Relaxed point defects in GaSbO3 (R-3)

Each is one defect in a periodic cell, named by the atoms that it adds and removes. Nearby atoms may have rearranged, and its site needn't be the most stable one. Unless it was free, the lattice is the bulk crystal's, which may come from another functional.

One O vacancy (Ga12O35Sb12, charge +2), loosely relaxed in r2SCAN+rVV10:
59
Lattice="5.0068 -8.672 0 -2.5034 -7.2266 6.7479 -7.5101 -1.4453 -6.7479" pbc="T T T"
Sb -5.128 -2.953 -5.466
Sb -2.622 -7.233 -5.432
O -1.696 -8.688 -4.47
O -4.162 -10.015 -4.393
O -4.309 -7.206 -4.414
O -6.649 -5.7 -4.41
O -4.173 -4.353 -4.443
O -6.799 -2.871 -4.448
Ga -0.054 -8.66 -3.436
Ga -2.519 -4.316 -3.382
Ga -2.523 -10.093 -3.336
Ga -5.015 -8.652 -3.263
Ga -5.017 -5.753 -3.305
Ga -7.518 -4.303 -3.314
O 1.683 -8.736 -2.396
O -3.214 -2.797 -2.355
O -0.84 -10.038 -2.302
O -0.723 -7.2 -2.338
O -8.397 -5.73 -2.258
O -3.349 -5.686 -2.256
O -0.828 -4.446 -2.349
O -3.28 -11.54 -2.226
O -5.893 -10.057 -2.195
O -3.35 -8.686 -2.231
O -5.807 -7.203 -2.204
O -5.86 -4.339 -2.245
Sb 2.485 -7.276 -1.359
Sb -5.019 -11.598 -1.298
Sb 0.066 -11.511 -1.34
Sb -7.557 -7.237 -1.283
Sb -2.436 -7.189 -1.328
Sb 0.605 -3.914 -1.166
Sb -2.486 -10.077 1.321
Sb 2.565 -10.055 1.337
Sb -4.988 -5.783 1.267
Sb 0.08 -5.793 1.406
O -6.751 -8.587 2.119
O -4.208 -12.934 2.213
O -1.615 -11.635 2.192
O 0.78 -10.046 2.22
O -4.105 -7.327 2.245
O -1.733 -5.695 2.193
O -1.685 -14.454 2.258
O 0.854 -13.016 2.32
O 3.366 -11.578 2.305
O -4.185 -10.094 2.323
O 0.846 -7.286 2.39
O -1.712 -8.67 2.466
Ga -5.173 -8.675 3.12
Ga -2.563 -13.025 3.189
Ga 0.063 -11.523 3.208
Ga -2.443 -7.097 3.223
Ga 2.521 -12.963 3.385
Ga 0.001 -8.668 3.46
O 1.702 -14.518 4.438
O 1.611 -11.628 4.438
O -0.684 -10.195 4.431
O -0.96 -7.272 4.469
O -0.953 -12.797 4.586

One O vacancy (Ga12O35Sb12, charge +1, atomic moments summing to 0.5 μB), loosely relaxed in r2SCAN+rVV10:
59
Lattice="5.0068 -8.672 0 -2.5034 -7.2266 6.7479 -7.5101 -1.4453 -6.7479" pbc="T T T"
Sb -2.549 -7.205 -5.397
Sb -5.093 -2.985 -5.448
O -1.683 -8.714 -4.462
O -4.165 -10.051 -4.416
O -4.266 -7.21 -4.424
O -6.613 -5.687 -4.422
O -4.131 -4.372 -4.413
O -6.772 -2.882 -4.441
Ga -0.035 -8.679 -3.424
Ga -2.523 -10.109 -3.346
Ga -5.023 -8.664 -3.329
Ga -4.999 -5.771 -3.305
Ga -2.486 -4.354 -3.326
Ga -7.507 -4.319 -3.33
O 1.691 -8.775 -2.388
O -0.842 -10.06 -2.294
O -0.738 -7.256 -2.275
O -8.384 -5.748 -2.291
O -3.202 -2.827 -2.311
O -3.273 -11.559 -2.232
O -5.889 -10.062 -2.231
O -3.371 -8.716 -2.249
O -5.803 -7.227 -2.233
O -3.357 -5.721 -2.218
O -5.854 -4.359 -2.242
O -0.842 -4.442 -2.238
Sb -5.016 -11.588 -1.305
Sb 0.06 -11.529 -1.328
Sb -7.557 -7.26 -1.32
Sb -2.463 -7.241 -1.299
Sb -2.484 -10.153 1.325
Sb -5.021 -5.757 1.292
Sb 0.125 -5.727 1.292
Sb 2.492 -10.086 1.352
O -1.685 -5.696 2.138
O -6.728 -8.627 2.15
O -4.111 -7.327 2.222
O -1.734 -14.467 2.25
O -4.143 -12.955 2.316
O 0.873 -12.967 2.271
O -1.632 -11.637 2.288
O 3.377 -11.577 2.297
O 0.749 -10.114 2.298
O 0.841 -7.266 2.324
O -4.17 -10.115 2.354
O -1.688 -8.684 2.381
Ga -2.421 -7.105 3.148
Ga -5.138 -8.684 3.156
Ga 2.524 -12.978 3.337
Ga -2.493 -13.035 3.382
Ga 0.007 -11.582 3.386
Ga 0.005 -8.693 3.419
O 1.758 -14.528 4.373
O -0.839 -13.006 4.439
O -0.949 -7.3 4.426
O 1.643 -11.642 4.466
O -0.733 -10.166 4.528
Sb -2.53 -10.072 5.344
Sb 0.035 -14.508 5.357

One Ga vacancy (Ga11O36Sb12, charge -3), loosely relaxed in r2SCAN+rVV10:
59
Lattice="5.0068 -8.672 0 -2.5034 -7.2266 6.7479 -7.5101 -1.4453 -6.7479" pbc="T T T"
O -4.229 -10.04 -4.668
O -1.574 -8.659 -4.674
O -6.734 -2.977 -4.694
O -6.664 -5.721 -4.453
O -4.122 -4.423 -4.497
O -4.202 -7.241 -4.429
Ga -4.797 -8.787 -3.372
Ga -0.234 -8.813 -3.352
Ga -5.033 -5.802 -3.383
Ga -2.51 -4.341 -3.395
Ga -7.497 -4.097 -3.379
O -5.84 -10.104 -2.343
O 1.635 -8.686 -2.321
O -5.775 -7.255 -2.311
O -0.814 -7.246 -2.326
O -8.341 -5.749 -2.302
O -3.384 -5.692 -2.272
O -5.855 -4.352 -2.347
O -0.85 -4.4 -2.314
O -3.212 -2.901 -2.266
O -3.433 -8.671 -2.067
O -3.282 -11.686 -2.044
O -0.742 -10.041 -2.005
Sb -7.476 -7.232 -1.358
Sb -5.012 -11.586 -1.29
Sb 0.05 -11.606 -1.282
Sb -2.519 -7.204 -1.292
Sb 2.496 -7.237 -1.344
Sb -0.006 -2.906 -1.344
Sb -5.01 -14.438 1.29
Sb -7.508 -10.13 1.291
Sb -2.508 -10.12 1.311
Sb 2.486 -10.116 1.293
Sb -5.026 -5.783 1.337
Sb 0.016 -5.765 1.348
O -4.123 -12.919 2.25
O 0.722 -10.132 2.246
O -1.714 -14.48 2.29
O 0.874 -12.974 2.303
O -1.639 -11.629 2.267
O 3.36 -11.577 2.328
O -4.234 -10.094 2.275
O -1.638 -8.628 2.283
O -4.136 -7.297 2.264
O 0.87 -7.259 2.284
O -1.747 -5.778 2.27
O -6.689 -8.654 2.352
Ga -2.512 -13.063 3.346
Ga 0.042 -8.656 3.349
Ga 2.547 -12.987 3.396
Ga -0.002 -11.564 3.367
Ga -5.045 -8.653 3.384
Ga -2.499 -7.23 3.363
O 1.74 -14.465 4.464
O -0.886 -12.948 4.467
O 1.604 -11.645 4.475
O -0.776 -10.113 4.46
O -3.368 -8.614 4.466
O -0.866 -7.297 4.453

One Ga vacancy (Ga11O36Sb12, charge -2, atomic moments summing to 0.8 μB), loosely relaxed in r2SCAN+rVV10:
59
Lattice="5.0068 -8.672 0 -2.5034 -7.2266 6.7479 -7.5101 -1.4453 -6.7479" pbc="T T T"
O -4.231 -10.05 -4.659
O -1.59 -8.661 -4.659
O -6.733 -2.961 -4.662
O -6.666 -5.727 -4.457
O -4.116 -4.434 -4.496
O -4.197 -7.239 -4.436
Ga -4.808 -8.785 -3.384
Ga -0.207 -8.8 -3.363
Ga -5.036 -5.806 -3.381
Ga -2.495 -4.333 -3.389
Ga -7.505 -4.138 -3.375
O -5.855 -4.35 -2.356
O -5.846 -10.094 -2.324
O 1.63 -8.69 -2.336
O -5.771 -7.258 -2.313
O -0.809 -7.244 -2.329
O -8.342 -5.743 -2.281
O -3.383 -5.691 -2.281
O -0.848 -4.4 -2.308
O -3.221 -2.898 -2.279
O -3.286 -11.651 -2.079
O -3.415 -8.674 -2.097
O -0.747 -10.048 -2.045
Sb -7.473 -7.242 -1.353
Sb -5.022 -11.586 -1.328
Sb 0.048 -11.598 -1.296
Sb -2.515 -7.203 -1.32
Sb 2.488 -7.246 -1.344
Sb -0.006 -2.904 -1.341
Sb -5 -14.422 1.305
Sb -7.502 -10.146 1.327
Sb -2.505 -10.116 1.308
Sb 2.48 -10.125 1.303
Sb -5.021 -5.774 1.339
Sb 0.009 -5.779 1.353
O -1.724 -14.48 2.279
O 0.875 -12.97 2.313
O -4.118 -12.915 2.258
O -1.638 -11.625 2.266
O 3.355 -11.581 2.347
O -4.236 -10.096 2.268
O 0.727 -10.131 2.263
O -6.682 -8.657 2.325
O -1.639 -8.622 2.278
O -4.136 -7.293 2.262
O 0.876 -7.262 2.298
O -1.744 -5.777 2.281
Ga -2.5 -13.052 3.347
Ga 0.027 -8.66 3.35
Ga 2.539 -12.999 3.405
Ga -0.01 -11.564 3.371
Ga -5.033 -8.652 3.38
Ga -2.503 -7.23 3.368
O 1.739 -14.466 4.476
O -0.884 -12.951 4.47
O 1.598 -11.646 4.489
O -0.773 -10.11 4.467
O -3.369 -8.616 4.465
O -0.867 -7.297 4.456

One Sb vacancy (Ga12O36Sb11, charge -3), loosely relaxed in r2SCAN+rVV10:
59
Lattice="5.0068 -8.672 0 -2.5034 -7.2266 6.7479 -7.5101 -1.4453 -6.7479" pbc="T T T"
Sb -2.573 -7.337 -5.312
O -4.289 -4.612 -4.442
O -6.626 -2.929 -4.391
O -4.052 -10.075 -4.325
O -1.692 -8.72 -4.261
O -6.707 -5.916 -4.294
O -4.198 -7.297 -4.248
Ga -2.581 -4.31 -3.561
Ga -7.431 -4.377 -3.351
Ga -2.423 -10.206 -3.256
Ga -0.048 -8.654 -3.16
Ga -5.063 -5.872 -3.236
Ga -4.93 -8.734 -3.14
O -0.853 -4.284 -2.632
O -3.228 -2.872 -2.338
O -3.241 -11.615 -2.188
O -5.888 -10.14 -2.188
O 1.689 -8.743 -2.246
O -0.783 -7.147 -2.167
O -3.349 -5.697 -2.222
O -5.845 -4.397 -2.177
O -0.854 -10.076 -2.075
O -3.322 -8.786 -2.071
O -8.369 -5.709 -2.113
O -5.763 -7.284 -2.045
Sb 0.132 -11.598 -1.256
Sb -4.972 -11.605 -1.23
Sb -7.59 -7.327 -1.25
Sb -2.518 -7.178 -1.196
Sb -0.264 -14.039 1.325
Sb -7.247 -10.149 1.383
Sb 2.626 -10.076 1.392
Sb -0.078 -6.054 1.411
O -5.018 -10.118 1.866
O -1.246 -7.965 1.878
O -1.331 -12.159 1.973
O -4.278 -7.073 2.102
O -4.194 -13.008 2.235
O 0.861 -10.093 2.234
O 1.031 -12.922 2.329
O -1.744 -5.556 2.315
O -1.858 -14.583 2.363
O 3.413 -11.552 2.399
O -6.86 -8.519 2.394
O 1.118 -7.291 2.394
Ga -5.067 -8.595 3.044
Ga -2.555 -7.136 3.025
Ga -2.501 -13.005 3.243
Ga 0.003 -11.572 3.227
Ga -0.007 -8.616 3.204
Ga 2.537 -12.958 3.518
O -3.336 -8.672 3.912
O -0.874 -10.091 4.119
O -0.903 -7.288 4.404
O 1.745 -14.507 4.476
O -0.871 -12.934 4.459
O 1.583 -11.598 4.532
Sb -2.567 -10.017 5.081
Sb 0.012 -14.429 5.406

One Sb vacancy (Ga12O36Sb11, charge -2, atomic moments summing to 0.8 μB), loosely relaxed in r2SCAN+rVV10:
59
Lattice="5.0068 -8.672 0 -2.5034 -7.2266 6.7479 -7.5101 -1.4453 -6.7479" pbc="T T T"
Sb -2.575 -7.347 -5.312
O -4.294 -4.616 -4.426
O -6.629 -2.934 -4.369
O -4.051 -10.077 -4.306
O -6.706 -5.914 -4.291
O -1.694 -8.728 -4.248
O -4.19 -7.299 -4.238
Ga -2.58 -4.33 -3.558
Ga -7.437 -4.39 -3.333
Ga -2.428 -10.204 -3.237
Ga -0.047 -8.666 -3.166
Ga -5.067 -5.885 -3.227
Ga -4.931 -8.731 -3.135
O -0.852 -4.277 -2.64
O -3.235 -2.87 -2.368
O 1.697 -8.741 -2.283
O -3.234 -11.615 -2.162
O -5.894 -10.134 -2.18
O -0.769 -7.153 -2.178
O -3.349 -5.696 -2.209
O -5.851 -4.415 -2.16
O -0.84 -10.09 -2.072
O -3.318 -8.782 -2.056
O -8.366 -5.715 -2.099
O -5.761 -7.286 -2.035
Sb 0.136 -11.619 -1.277
Sb -7.592 -7.34 -1.251
Sb -4.976 -11.595 -1.229
Sb -2.5 -7.177 -1.199
Sb -0.252 -14.012 1.395
Sb -7.286 -10.169 1.397
Sb 2.629 -10.071 1.404
Sb -0.068 -6.042 1.407
O -5.03 -10.133 1.856
O -1.244 -7.952 1.865
O -1.323 -12.166 1.961
O -4.286 -7.048 2.069
O -4.193 -13.016 2.236
O 0.862 -10.092 2.244
O -1.868 -14.587 2.338
O 1.048 -12.9 2.337
O -1.743 -5.542 2.306
O 3.413 -11.539 2.422
O -6.861 -8.52 2.364
O 1.12 -7.288 2.395
Ga -5.072 -8.594 3.023
Ga -2.543 -7.122 3.018
Ga -2.51 -13.002 3.244
Ga 0.006 -11.556 3.241
Ga -0.006 -8.613 3.2
Ga 2.553 -12.955 3.533
O -3.341 -8.669 3.857
O -0.884 -10.085 4.114
O -0.869 -12.94 4.434
O -0.91 -7.292 4.393
O 1.738 -14.511 4.456
O 1.586 -11.601 4.55
Sb -2.581 -9.993 5.064
Sb 0.009 -14.432 5.39

One interstitial O atom (Ga12O37Sb12, charge -2), loosely relaxed in r2SCAN+rVV10:
61
Lattice="5.0068 -8.672 0 -2.5034 -7.2266 6.7479 -7.5101 -1.4453 -6.7479" pbc="T T T"
O -5.721 -4.515 -6.722
Sb -2.565 -7.232 -5.387
O -4.159 -10.052 -4.459
O -1.674 -8.721 -4.441
O -4.279 -7.219 -4.413
O -6.764 -2.914 -4.44
O -6.705 -5.787 -4.27
O -4.157 -4.38 -4.35
Ga -2.511 -10.137 -3.366
Ga -5.045 -8.679 -3.348
Ga 0.004 -8.703 -3.342
Ga -5.019 -5.769 -3.297
Ga -7.543 -4.313 -3.325
Ga -2.51 -4.318 -3.29
O -3.352 -11.552 -2.258
O -5.946 -10.087 -2.315
O -3.401 -8.741 -2.273
O -0.79 -7.251 -2.283
O -0.843 -4.446 -2.29
O -0.926 -10.049 -2.186
O 1.63 -8.659 -2.169
O -5.784 -7.252 -2.196
O -8.446 -5.695 -2.223
O -3.382 -5.747 -2.203
O -5.912 -4.384 -2.194
O -3.25 -2.899 -2.134
Sb -5.117 -11.578 -1.32
Sb -0.014 -11.55 -1.269
Sb -2.497 -7.27 -1.306
Sb -7.56 -7.236 -1.312
Sb 0.066 -2.906 -1.191
Sb -7.553 -10.249 1.209
Sb -2.584 -10.099 1.32
Sb 2.52 -10.1 1.291
Sb -5.07 -5.777 1.313
Sb 0.004 -5.708 1.34
O -1.674 -11.674 2.127
O -1.66 -8.539 2.139
O 0.84 -12.943 2.237
O 0.757 -10.103 2.197
O -1.78 -14.455 2.278
O -4.204 -12.963 2.295
O 3.346 -11.601 2.282
O -4.248 -10.109 2.349
O 0.856 -7.26 2.258
O -4.182 -7.239 2.27
O -1.756 -5.743 2.258
O -6.627 -8.62 2.474
Ga -2.545 -13.006 3.349
Ga -0.068 -11.541 3.286
Ga -0.059 -8.667 3.293
Ga -2.538 -7.213 3.343
Ga 2.469 -12.984 3.356
Ga -5.018 -8.646 3.47
O -0.97 -10.103 4.19
O -0.882 -12.945 4.398
O 1.559 -11.593 4.408
O -0.875 -7.247 4.401
O 1.721 -14.412 4.455
O -3.35 -8.543 4.452
Sb 0.01 -14.36 5.436

One interstitial O atom (Ga12O37Sb12, charge -1, atomic moments summing to 0.8 μB), loosely relaxed in r2SCAN+rVV10:
61
Lattice="5.0068 -8.672 0 -2.5034 -7.2266 6.7479 -7.5101 -1.4453 -6.7479" pbc="T T T"
Sb -2.568 -7.277 -5.375
Sb -5.03 -2.923 -5.377
O -4.137 -10.052 -4.423
O -1.666 -8.731 -4.385
O -4.28 -7.225 -4.398
O -4.178 -4.404 -4.367
O -6.685 -5.756 -4.299
O -6.728 -2.874 -4.34
Ga -2.517 -10.123 -3.283
Ga -5.048 -8.682 -3.338
Ga -0.011 -8.684 -3.292
Ga -5.031 -5.787 -3.271
Ga -7.532 -4.32 -3.283
Ga -2.524 -4.347 -3.334
O -0.866 -4.447 -2.352
O -5.951 -10.096 -2.324
O -0.779 -7.225 -2.259
O -3.344 -11.563 -2.211
O -3.411 -8.73 -2.227
O 1.643 -8.694 -2.199
O -5.805 -7.259 -2.195
O -8.438 -5.722 -2.221
O -3.385 -5.742 -2.206
O -5.899 -4.391 -2.17
O -3.261 -2.902 -2.191
O -0.896 -10.045 -2.138
Sb -5.128 -11.585 -1.326
Sb -7.581 -7.276 -1.317
Sb -2.493 -7.246 -1.286
Sb 0.046 -2.915 -1.32
Sb 0.013 -11.565 -1.237
O -8.425 -11.25 -0.006
Sb -2.595 -10.112 1.28
Sb 2.562 -10.097 1.315
Sb -5.066 -5.808 1.317
Sb 0.011 -5.709 1.343
O -1.678 -11.683 2.095
O -1.675 -8.57 2.138
O 0.855 -12.969 2.22
O 0.776 -10.113 2.167
O 0.862 -7.264 2.247
O -1.752 -5.751 2.246
O -1.776 -14.484 2.282
O -4.206 -12.984 2.27
O 3.376 -11.6 2.306
O -4.266 -10.111 2.324
O -4.181 -7.28 2.285
O -6.654 -8.606 2.444
Ga -0.051 -11.564 3.236
Ga -2.538 -13.015 3.313
Ga -0.047 -8.681 3.26
Ga -2.523 -7.221 3.321
Ga 2.481 -12.995 3.356
Ga -5.008 -8.666 3.458
O -0.937 -10.137 4.162
O 1.724 -14.44 4.438
O -0.88 -12.949 4.379
O 1.557 -11.608 4.4
O -0.879 -7.275 4.371
O -3.338 -8.578 4.476
Sb 0.008 -14.375 5.409

One interstitial Ga atom (Ga13O36Sb12, charge +3), loosely relaxed in r2SCAN+rVV10:
61
Lattice="5.0068 -8.672 0 -2.5034 -7.2266 6.7479 -7.5101 -1.4453 -6.7479" pbc="T T T"
Sb -2.36 -7.105 -5.173
Sb -4.823 -3 -5.161
O -6.5 -5.594 -4.596
O -4.105 -10.042 -4.51
O -6.655 -2.879 -4.421
O -1.564 -8.697 -4.326
O -4.147 -7.131 -4.322
O -1.68 -5.736 -3.925
O -4.063 -4.338 -3.879
Ga -2.5 -10.103 -3.385
Ga -4.964 -8.66 -3.392
Ga -7.4 -4.302 -3.408
Ga -5.082 -5.8 -3.3
Ga 0.028 -8.682 -3.17
O -8.435 -5.742 -2.787
Ga -2.461 -4.364 -2.808
O -5.899 -10.066 -2.451
O -3.333 -11.622 -2.429
O -3.355 -8.726 -2.26
O -5.824 -7.235 -2.314
O 1.76 -8.68 -2.204
O -0.896 -10.105 -2.146
O -5.994 -4.507 -2.092
O -0.614 -7.271 -1.99
O -0.745 -4.3 -1.828
Sb -5.12 -11.653 -1.587
Sb -7.657 -7.129 -1.57
O -3.029 -5.713 -1.322
O -3.329 -3.181 -1.34
Sb -0.362 -11.622 -1.008
Sb -2.306 -7.602 -0.995
Ga -2.669 -4.393 0.112
Sb 2.365 -9.764 1.001
Sb 0.389 -5.668 1.007
Sb -5.303 -6.108 1.167
O -1.614 -5.529 1.412
O -1.945 -2.979 1.37
O 0.937 -13.192 1.524
Sb -2.761 -10.21 1.465
O 0.656 -10.058 1.998
O -4.163 -7.426 2.14
O 0.947 -7.212 2.116
O -1.727 -8.671 2.197
O -1.758 -14.466 2.433
O -1.747 -11.644 2.372
O -6.61 -8.69 2.576
O -4.296 -10.195 2.736
Ga -2.492 -4.308 2.851
Ga 0.011 -8.608 3.142
Ga -0.051 -11.438 3.204
Ga -2.546 -7.307 3.23
Ga -4.94 -8.594 3.493
Ga -2.45 -13.01 3.642
O 1.7 -11.601 3.908
O 1.782 -14.377 3.965
O -0.873 -7.169 4.128
O -0.672 -12.896 4.366
O -0.673 -10.025 4.367
O -3.318 -8.499 4.576
Sb 0.286 -14.363 5.278
Sb -2.25 -9.895 5.54

One interstitial Ga atom (Ga13O36Sb12, charge +2, atomic moments summing to 0.7 μB), loosely relaxed in r2SCAN+rVV10:
61
Lattice="5.0068 -8.672 0 -2.5034 -7.2266 6.7479 -7.5101 -1.4453 -6.7479" pbc="T T T"
Sb -2.506 -7.247 -5.399
O -4.129 -4.383 -4.466
O -6.763 -2.902 -4.468
O -4.115 -10.009 -4.417
O -1.639 -8.737 -4.428
O -4.235 -7.218 -4.437
O -6.611 -5.73 -4.445
Ga -0.007 -8.694 -3.356
Ga -7.462 -4.336 -3.376
Ga -2.475 -4.343 -3.404
Ga -2.475 -10.125 -3.332
Ga -4.965 -8.643 -3.293
Ga -4.956 -5.762 -3.343
O -3.332 -11.602 -2.358
O -5.885 -10.041 -2.258
O 1.658 -8.738 -2.328
O -5.761 -7.209 -2.251
O -0.711 -7.222 -2.263
O -8.337 -5.708 -2.273
O -3.329 -5.72 -2.26
O -5.853 -4.387 -2.269
O -0.824 -4.394 -2.322
O -3.227 -2.901 -2.289
O -0.846 -10.09 -2.247
O -3.337 -8.733 -2.222
Sb 2.481 -7.246 -1.367
Sb 0.06 -11.582 -1.321
Sb -5.001 -11.527 -1.308
Sb -7.489 -7.259 -1.323
Sb -2.442 -7.217 -1.31
Ga -2.483 -4.31 0.954
Sb -5.13 -5.898 1.242
Sb -7.522 -10.124 1.328
Sb -2.486 -10.11 1.287
Sb 2.477 -9.901 1.278
Sb 0.219 -5.804 1.271
O 0.978 -13.025 2.135
O 3.272 -11.637 2.133
O -1.69 -5.649 2.114
O -1.771 -14.481 2.247
O -1.59 -11.625 2.222
O -4.21 -10.125 2.245
O -1.613 -8.584 2.229
O -4.146 -7.29 2.221
O -4.128 -12.97 2.276
O 0.786 -10.087 2.261
O -6.647 -8.624 2.276
O 0.945 -7.306 2.272
Ga -2.49 -13.006 3.335
Ga -0.004 -11.518 3.332
Ga -5.001 -8.703 3.337
Ga -2.523 -7.251 3.303
Ga 0.002 -8.653 3.365
Ga 2.511 -12.998 3.644
O -0.786 -12.987 4.327
O -0.862 -7.19 4.321
O 1.742 -14.5 4.439
O -0.769 -10.095 4.441
O -3.358 -8.61 4.424
O 1.608 -11.58 4.452
Sb -2.505 -10.108 5.387

One interstitial Sb atom (Ga12O36Sb13, charge +5), loosely relaxed in r2SCAN+rVV10:
61
Lattice="5.0068 -8.672 0 -2.5034 -7.2266 6.7479 -7.5101 -1.4453 -6.7479" pbc="T T T"
O -6.813 -5.681 -4.723
O -6.709 -3.039 -4.717
O -4.173 -10.06 -4.474
O -1.64 -8.741 -4.531
O -4.251 -7.2 -4.545
O -4.073 -4.37 -4.511
Ga -4.958 -5.785 -3.452
Ga -2.535 -10.044 -3.42
Ga -0.024 -8.671 -3.409
Ga -4.985 -8.629 -3.414
Ga -2.555 -4.424 -3.269
Ga -7.503 -4.325 -3.095
O -0.856 -10.174 -2.479
O -5.909 -7.181 -2.533
O -5.815 -4.418 -2.364
O -3.225 -11.499 -2.298
O -3.392 -8.714 -2.301
O -8.396 -5.742 -2.317
O -3.274 -2.902 -2.288
O -5.811 -10.002 -2.218
O 1.564 -8.69 -2.205
O -0.799 -7.302 -2.23
O -3.427 -5.769 -2.234
O -0.916 -4.485 -2.069
Sb -0.002 -11.559 -1.366
Sb -4.953 -11.526 -1.306
Sb -2.534 -7.261 -1.302
Sb -7.459 -7.218 -1.33
Sb 2.467 -7.199 -1.248
Sb -0.037 -2.876 0.741
Sb -2.5 -10.09 1.218
Sb -7.242 -10.042 1.231
Sb -0.118 -6.053 1.243
Sb -4.972 -14.396 1.307
Sb 2.231 -9.874 1.257
Sb -4.974 -5.828 1.382
O 3.45 -11.49 2.037
O 0.843 -7.434 2.214
O -1.722 -14.43 2.297
O 0.897 -12.937 2.293
O -6.529 -8.573 2.255
O -1.754 -5.84 2.299
O -4.116 -12.935 2.364
O 0.647 -10.101 2.356
O -4.111 -7.3 2.415
O -1.753 -11.413 2.554
O -3.992 -10.11 2.563
O -1.762 -8.812 2.592
Ga 2.5 -13.047 3.374
Ga -2.526 -13.129 3.472
Ga 0.097 -11.619 3.465
Ga -5.063 -8.581 3.53
Ga -2.548 -7.135 3.546
Ga 0.081 -8.655 3.552
Sb -2.498 -10.137 4.12
O 1.788 -11.534 4.359
O -0.866 -12.936 4.487
O -0.864 -7.267 4.493
O 1.716 -14.382 4.567
O -0.669 -10.135 4.7
O -3.41 -8.561 4.723

One interstitial Sb atom (Ga12O36Sb13, charge +3), loosely relaxed in r2SCAN+rVV10:
61
Lattice="5.0068 -8.672 0 -2.5034 -7.2266 6.7479 -7.5101 -1.4453 -6.7479" pbc="T T T"
Sb -2.509 -7.238 -5.386
Sb -4.996 -2.912 -5.396
O -6.747 -2.919 -4.452
O -4.119 -9.992 -4.435
O -1.641 -8.736 -4.427
O -4.245 -7.208 -4.425
O -6.583 -5.706 -4.41
O -4.124 -4.378 -4.406
Ga -2.484 -10.132 -3.365
Ga -2.466 -4.355 -3.368
Ga -0.012 -8.699 -3.349
Ga -4.958 -8.64 -3.279
Ga -4.936 -5.764 -3.292
Ga -7.405 -4.324 -3.32
O -3.353 -11.607 -2.397
O -5.89 -10.041 -2.271
O 1.656 -8.738 -2.313
O -0.691 -7.23 -2.251
O -8.344 -5.693 -2.308
O -0.813 -4.406 -2.275
O -0.866 -10.087 -2.244
O -3.334 -8.756 -2.223
O -5.767 -7.214 -2.236
O -3.313 -5.739 -2.214
O -5.845 -4.398 -2.193
O -3.229 -2.911 -2.232
Sb -5.015 -11.54 -1.335
Sb 0.037 -11.547 -1.299
Sb -2.42 -7.267 -1.31
Sb -7.506 -7.24 -1.331
Sb -2.497 -4.313 0.7
Sb 2.397 -9.784 1.233
Sb -5.178 -6.02 1.23
Sb -2.508 -10.105 1.31
Sb 0.348 -5.775 1.259
O 1.001 -13.093 2.049
O 3.182 -11.607 1.996
O -1.639 -5.571 2.023
O -1.787 -14.493 2.244
O -1.599 -11.617 2.238
O 0.743 -10.068 2.247
O -4.129 -12.973 2.305
O -4.207 -10.132 2.303
O -6.637 -8.625 2.295
O -1.633 -8.58 2.257
O -4.143 -7.329 2.251
O 0.967 -7.317 2.252
Ga -2.487 -13.008 3.341
Ga -0.028 -11.484 3.339
Ga -5.01 -8.721 3.388
Ga -0.005 -8.633 3.364
Ga -2.547 -7.298 3.358
Ga 2.512 -13.002 3.613
O -0.765 -12.992 4.289
O -0.861 -7.154 4.286
O 1.748 -14.499 4.405
O 1.606 -11.579 4.386
O -0.758 -10.074 4.469
O -3.368 -8.614 4.498
Sb -0.011 -14.461 5.366
Sb -2.48 -10.115 5.414

One interstitial Sb atom (Ga12O36Sb13, charge +4, atomic moments summing to 0.6 μB), loosely relaxed in r2SCAN+rVV10:
61
Lattice="5.0068 -8.672 0 -2.5034 -7.2266 6.7479 -7.5101 -1.4453 -6.7479" pbc="T T T"
O -6.714 -2.971 -4.702
O -4.173 -10.046 -4.468
O -1.651 -8.739 -4.538
O -4.269 -7.205 -4.517
O -6.774 -5.651 -4.533
O -4.084 -4.38 -4.504
Ga -2.525 -10.094 -3.442
Ga -0.027 -8.681 -3.439
Ga -4.984 -8.633 -3.375
Ga -5.011 -5.78 -3.438
Ga -2.562 -4.43 -3.291
Ga -7.524 -4.405 -3.086
O -0.854 -10.157 -2.465
O -5.856 -7.198 -2.405
O -3.218 -11.534 -2.29
O -3.366 -8.739 -2.301
O 1.573 -8.694 -2.257
O -0.79 -7.3 -2.259
O -3.423 -5.776 -2.252
O -5.821 -4.392 -2.328
O -3.263 -2.895 -2.309
O -5.812 -10.016 -2.198
O -8.408 -5.782 -2.195
O -0.921 -4.49 -2.117
Sb 0.015 -11.541 -1.366
Sb -4.942 -11.539 -1.296
Sb -7.465 -7.281 -1.277
Sb -2.522 -7.265 -1.317
Sb 2.458 -7.207 -1.283
Sb -0.213 -2.677 0.703
Sb -7.292 -10.082 1.225
Sb -2.496 -10.087 1.184
Sb 2.268 -9.848 1.216
Sb -5.009 -14.41 1.303
Sb -0.03 -5.905 1.309
Sb -4.964 -5.802 1.354
O 3.437 -11.576 2.213
O -6.549 -8.595 2.228
O -1.723 -14.438 2.259
O -4.123 -12.942 2.333
O 0.896 -12.937 2.295
O 0.856 -7.372 2.265
O -1.732 -5.819 2.3
O 0.694 -10.107 2.379
O -4.105 -7.302 2.354
O -1.751 -11.414 2.519
O -3.992 -10.117 2.522
O -1.751 -8.817 2.554
Ga -2.524 -13.131 3.431
Ga 2.524 -13.034 3.385
Ga 0.116 -11.609 3.463
Ga 0.096 -8.654 3.52
Ga -5.061 -8.587 3.468
Ga -2.536 -7.131 3.494
Sb -2.49 -10.145 4.091
O 1.758 -11.579 4.447
O 1.702 -14.401 4.532
O -0.874 -12.943 4.454
O -0.874 -7.291 4.483
O -0.666 -10.137 4.667
O -3.41 -8.558 4.655
